Relaxed structures: F-43m AgI(110) on Fm-3m NaH(100)

3 cells of AgI(110) on 8 of NaH(100), with [001] along [011]; the film is strained by +3.4% and −2.6% in the plane and −1.1% along its normal. The learned potential PET-MAD placed the film on the substrate, for up to three pairs of terminations. DFT then relaxed up to 6 Å on each side of the interface, with the rest of the substrate held and the rest of the film rigid, and the same atoms of each slab alone.

The interface (24 Ag, 64 H, 24 I and 64 Na atoms), relaxed in r2SCAN+rVV10:
176
Lattice="6.7302 0 0 0 13.4605 0 0 0 50.4" pbc="T T F"
H 3.363 0.004 7.584
H 6.728 0.004 7.584
Na 1.685 1.683 7.605
Na 5.05 1.683 7.605
H 3.363 3.369 7.584
H 6.728 3.369 7.584
Na 1.685 5.048 7.605
Na 5.05 5.048 7.605
H 3.363 6.734 7.584
H 6.728 6.734 7.584
Na 1.685 8.413 7.605
Na 5.05 8.413 7.605
H 3.363 10.099 7.584
H 6.728 10.099 7.584
Na 1.685 11.778 7.605
Na 5.05 11.778 7.605
Na 0.01 0.007 9.974
Na 3.375 0.007 9.974
H 1.685 1.69 9.98
H 5.051 1.69 9.98
Na 0.01 3.372 9.974
Na 3.375 3.372 9.974
H 1.685 5.055 9.98
H 5.051 5.055 9.98
Na 0.01 6.737 9.974
Na 3.375 6.737 9.974
H 1.685 8.42 9.98
H 5.051 8.42 9.98
Na 0.01 10.102 9.974
Na 3.375 10.102 9.974
H 1.685 11.785 9.98
H 5.051 11.785 9.98
H 0 0 12.348
H 3.365 0 12.348
Na 1.683 1.683 12.348
Na 5.048 1.683 12.348
H 0 3.365 12.348
H 3.365 3.365 12.348
Na 1.683 5.048 12.348
Na 5.048 5.048 12.348
H 0 6.73 12.348
H 3.365 6.73 12.348
Na 1.683 8.413 12.348
Na 5.048 8.413 12.348
H 0 10.095 12.348
H 3.365 10.095 12.348
Na 1.683 11.778 12.348
Na 5.048 11.778 12.348
Na 0 0 14.728
Na 3.365 0 14.728
H 1.683 1.683 14.728
H 5.048 1.683 14.728
Na 0 3.365 14.728
Na 3.365 3.365 14.728
H 1.683 5.048 14.728
H 5.048 5.048 14.728
Na 0 6.73 14.728
Na 3.365 6.73 14.728
H 1.683 8.413 14.728
H 5.048 8.413 14.728
Na 0 10.095 14.728
Na 3.365 10.095 14.728
H 1.683 11.778 14.728
H 5.048 11.778 14.728
H 0 0 17.107
H 3.365 0 17.107
Na 1.683 1.683 17.107
Na 5.048 1.683 17.107
H 0 3.365 17.107
H 3.365 3.365 17.107
Na 1.683 5.048 17.107
Na 5.048 5.048 17.107
H 0 6.73 17.107
H 3.365 6.73 17.107
Na 1.683 8.413 17.107
Na 5.048 8.413 17.107
H 0 10.095 17.107
H 3.365 10.095 17.107
Na 1.683 11.778 17.107
Na 5.048 11.778 17.107
Na 0 0 19.487
Na 3.365 0 19.487
H 1.683 1.683 19.487
H 5.048 1.683 19.487
Na 0 3.365 19.487
Na 3.365 3.365 19.487
H 1.683 5.048 19.487
H 5.048 5.048 19.487
Na 0 6.73 19.487
Na 3.365 6.73 19.487
H 1.683 8.413 19.487
H 5.048 8.413 19.487
Na 0 10.095 19.487
Na 3.365 10.095 19.487
H 1.683 11.778 19.487
H 5.048 11.778 19.487
Na 1.691 1.684 21.834
Na 5.027 1.681 21.781
H 0.03 3.41 21.844
H 3.336 3.398 21.82
Na 1.711 5.033 21.799
Na 1.712 11.791 21.798
H 0.029 13.414 21.844
H 3.335 13.427 21.821
Na 5.014 5.037 21.872
H 3.318 6.725 21.912
Na 1.732 8.414 21.864
H 3.318 10.099 21.899
Na 5.012 11.785 21.873
H 0.076 6.739 21.965
Na 4.989 8.415 21.954
H 0.077 10.086 21.967
H 1.719 1.682 24.047
H 4.981 1.682 23.952
H 5.048 4.958 24.096
H 5.044 11.864 24.101
Na 6.62 0.142 24.24
H 5.048 8.413 24.214
Na 3.432 0.117 24.275
Na 3.435 3.247 24.273
Na 6.624 3.22 24.251
Na 6.63 6.643 24.267
Na 6.634 10.182 24.269
Na 3.643 6.643 24.847
H 1.775 8.406 24.839
H 1.81 4.862 24.862
Na 3.647 10.182 24.881
H 1.806 11.956 24.867
Ag 1.502 4.496 26.544
Ag 1.195 8.398 26.477
Ag 1.478 12.342 26.541
I 6.651 1.665 27.022
I 6.056 6.266 27.249
I 6.062 10.534 27.251
Ag 4.644 1.663 28.927
I 2.739 3.829 29.005
I 2.594 8.399 28.994
I 2.738 12.964 29.01
Ag 4.197 6.156 29.416
Ag 4.2 10.642 29.413
I 6.152 1.657 31.401
Ag 1.131 3.9 31.403
I 6.152 6.144 31.401
Ag 1.131 8.387 31.403
I 6.152 10.631 31.401
Ag 1.131 12.874 31.403
Ag 4.496 1.657 33.681
I 2.787 3.9 33.678
Ag 4.496 6.144 33.681
I 2.787 8.387 33.678
Ag 4.496 10.63 33.681
I 2.787 12.874 33.678
I 6.152 1.657 35.956
Ag 1.131 3.9 35.959
I 6.152 6.144 35.956
Ag 1.131 8.387 35.959
I 6.152 10.631 35.956
Ag 1.131 12.874 35.959
Ag 4.496 1.657 38.237
I 2.787 3.9 38.234
Ag 4.496 6.144 38.237
I 2.787 8.387 38.234
Ag 4.496 10.63 38.237
I 2.787 12.874 38.234
I 6.301 1.478 40.409
I 6.301 5.965 40.409
I 6.301 10.451 40.409
Ag 1.328 3.623 40.689
Ag 1.328 8.11 40.689
Ag 1.328 12.596 40.689
Ag 3.81 2.154 41.49
Ag 3.81 6.641 41.49
Ag 3.81 11.127 41.49
I 2.868 4.36 42.87
I 2.868 8.847 42.87
I 2.868 13.334 42.87

The strained slab of F-43m AgI(110) alone (24 Ag and 24 I atoms), relaxed in r2SCAN+rVV10:
48
Lattice="6.7302 0 0 0 13.4605 0 0 0 30.24" pbc="T T F"
I 6.286 1.297 7.077
I 6.272 5.822 7.072
I 6.299 10.281 7.11
Ag 0.481 3.527 8.419
Ag 0.482 7.989 8.523
Ag 0.47 12.489 8.518
Ag 4.748 2.06 9.25
Ag 4.704 11.031 9.244
Ag 4.723 6.521 9.259
I 2.964 4.18 9.539
I 2.975 13.181 9.548
I 2.984 8.673 9.557
I 6.177 1.651 11.699
Ag 1.156 3.894 11.702
I 6.177 6.138 11.699
Ag 1.156 8.381 11.702
I 6.177 10.625 11.699
Ag 1.156 12.868 11.702
Ag 4.521 1.651 13.979
I 2.812 3.895 13.977
Ag 4.521 6.138 13.979
I 2.812 8.381 13.977
Ag 4.521 10.625 13.979
I 2.812 12.868 13.977
I 6.177 1.651 16.255
Ag 1.156 3.894 16.257
I 6.177 6.138 16.255
Ag 1.156 8.381 16.257
I 6.177 10.625 16.255
Ag 1.156 12.868 16.257
Ag 4.521 1.651 18.535
I 2.812 3.895 18.533
Ag 4.521 6.138 18.535
I 2.812 8.381 18.533
Ag 4.521 10.625 18.535
I 2.812 12.868 18.533
I 6.326 1.472 20.707
I 6.326 5.959 20.707
I 6.326 10.446 20.707
Ag 1.353 3.617 20.987
Ag 1.353 8.104 20.987
Ag 1.353 12.591 20.987
Ag 3.835 2.148 21.789
Ag 3.835 6.635 21.789
Ag 3.835 11.122 21.789
I 2.893 4.354 23.168
I 2.893 8.841 23.168
I 2.893 13.328 23.168
